Relaxed structures: Pm-3m VIr3(111) on I4/mcm CoSn2(110)

1 cell of VIr3(111) on 1 of CoSn2(110), with [1-10] along [1-1-1]; the film is strained by +0.8% and −4.4% in the plane and +0.8% along its normal. The learned potential PET-MAD placed the film on the substrate, for up to three pairs of terminations. DFT then relaxed up to 6 Å on each side of the interface, with the rest of the substrate held and the rest of the film rigid, and the same atoms of each slab alone.

The interface (6 Co, 18 Ir, 12 Sn and 6 V atoms), relaxed in r2SCAN+rVV10:
42
Lattice="5.207 0 0 -2.3907 4.6258 0 0 0 38.4" pbc="T T F"
Sn 4.624 0.359 6.979
Sn 1.994 1.96 6.981
Sn -0.49 3.47 8.396
Co 0.706 1.159 9.289
Co 2.113 3.472 9.291
Sn 3.307 1.158 9.916
Sn 0.759 2.707 11.432
Sn -1.747 4.233 11.432
Sn 3.308 1.156 12.903
Co 0.704 1.156 13.643
Co 2.112 3.469 13.643
Sn -0.492 3.47 14.437
Sn 4.625 0.353 15.813
Sn 1.997 1.954 15.829
Sn -0.507 3.478 17.637
Co 0.714 1.171 18.193
Co 2.102 3.45 18.195
Sn 3.344 1.133 18.391
V -1.856 4.288 20.415
Ir -0.576 1.982 20.539
Ir 1.958 1.98 20.469
Ir 0.779 4.222 20.536
V 0.698 2.744 22.645
Ir 1.878 0.431 22.681
Ir 4.488 0.43 22.666
Ir 3.294 2.751 22.681
Ir 0.578 1.221 24.885
V 3.177 1.228 24.919
Ir -0.608 3.536 24.889
Ir 1.993 3.542 24.886
V -1.9 4.324 27.043
Ir -0.71 2.01 27.107
Ir 1.895 2.008 27.098
Ir 0.702 4.325 27.108
Ir 1.798 0.481 29.304
Ir 4.409 0.481 29.318
Ir 3.211 2.8 29.303
V 0.604 2.793 29.41
V 3.123 1.259 31.405
Ir 0.515 1.302 31.467
Ir -0.672 3.573 31.462
Ir 1.892 3.557 31.466

The strained slab of Pm-3m VIr3(111) alone (18 Ir and 6 V atoms), relaxed in r2SCAN+rVV10:
24
Lattice="5.207 0 0 -2.3907 4.6258 0 0 0 24" pbc="T T F"
Ir -0.591 1.981 6.502
Ir 1.97 1.963 6.516
Ir 0.777 4.229 6.502
V -1.816 4.267 6.598
V 0.691 2.741 8.539
Ir 1.886 0.425 8.698
Ir 4.486 0.431 8.683
Ir 3.297 2.743 8.698
Ir 0.594 1.211 10.884
Ir -0.595 3.524 10.89
Ir 2.006 3.529 10.884
V 3.198 1.213 10.954
V -1.887 4.312 13.046
Ir -0.696 1.998 13.11
Ir 1.909 1.997 13.101
Ir 0.716 4.314 13.111
Ir 1.812 0.47 15.307
Ir 4.422 0.469 15.321
Ir 3.224 2.789 15.306
V 0.617 2.782 15.413
V 3.137 1.247 17.408
Ir 0.529 1.291 17.47
Ir 1.906 3.546 17.47
Ir -0.658 3.562 17.466

The interface (6 Co, 18 Ir, 12 Sn and 6 V atoms), relaxed in r2SCAN+rVV10:
42
Lattice="5.207 0 0 -2.3907 4.6258 0 0 0 40.32" pbc="T T F"
Sn 1.375 2.332 7.171
Sn -0.985 3.772 8.054
Co 0.718 1.159 9.447
Co 2.114 3.458 9.445
Sn 3.337 1.143 9.747
Sn 0.748 2.715 11.482
Sn -1.736 4.226 11.509
Sn 3.308 1.156 12.945
Co 0.704 1.156 13.686
Co 2.112 3.469 13.686
Sn -0.491 3.469 14.426
Sn 4.553 0.396 15.91
Sn 2.074 1.905 15.882
Sn -0.495 3.469 17.767
Co 0.722 1.167 17.925
Co 2.108 3.443 17.925
Sn 4.585 0.374 19.888
Sn 2.025 1.933 19.933
Ir 0.685 1.171 22.191
Ir 3.291 1.163 22.196
Ir 2.08 3.47 22.191
V -0.52 3.478 22.378
V 2.004 1.944 24.296
Ir -0.606 1.957 24.405
Ir -1.807 4.262 24.411
Ir 0.793 4.256 24.404
Ir 1.899 0.421 26.607
Ir 0.709 2.732 26.627
Ir 3.308 2.734 26.608
V 4.499 0.421 26.725
Ir 0.608 1.205 28.84
Ir 3.213 1.204 28.832
V -0.583 3.52 28.777
Ir 2.02 3.521 28.841
Ir -0.679 1.996 31.037
Ir 0.725 4.303 31.037
V 1.921 1.989 31.143
Ir -1.871 4.302 31.051
V 4.441 0.455 33.139
Ir 1.833 0.498 33.201
Ir 0.646 2.769 33.196
Ir 3.21 2.753 33.2

The interface (6 Co, 18 Ir, 12 Sn and 6 V atoms), relaxed in r2SCAN+rVV10:
42
Lattice="5.207 0 0 -2.3907 4.6258 0 0 0 38.4" pbc="T T F"
Sn 3.301 1.159 6.746
Co 0.698 1.153 7.69
Co 2.113 3.47 7.69
Sn -0.491 3.47 8.007
Sn 2.042 1.925 9.748
Sn 4.568 0.388 9.75
Sn -0.492 3.47 11.118
Co 0.704 1.156 11.927
Co 2.112 3.469 11.927
Sn 3.308 1.156 12.668
Sn 0.768 2.701 14.161
Sn -1.741 4.229 14.154
Sn 3.313 1.151 15.62
Co 0.709 1.145 16.361
Co 2.123 3.467 16.361
Sn -0.482 3.462 17.287
Sn 4.58 0.38 18.481
Sn 2.048 1.921 18.469
Ir 0.67 1.165 20.715
Ir -0.526 3.486 20.698
Ir 2.085 3.492 20.714
V 3.275 1.173 20.837
V -1.791 4.255 22.768
Ir -0.613 1.958 22.91
Ir 1.996 1.952 22.917
Ir 0.791 4.266 22.91
Ir 1.896 0.429 25.112
Ir 4.503 0.425 25.114
Ir 3.302 2.74 25.112
V 0.696 2.743 25.207
Ir 0.606 1.216 27.336
V 3.21 1.214 27.271
Ir -0.592 3.524 27.326
Ir 2.01 3.526 27.335
Ir -0.689 1.997 29.532
Ir 1.922 1.997 29.546
Ir 0.724 4.317 29.532
V -1.883 4.31 29.638
V 0.636 2.775 31.633
Ir 1.796 0.447 31.695
Ir 4.439 0.464 31.691
Ir 3.235 2.818 31.695
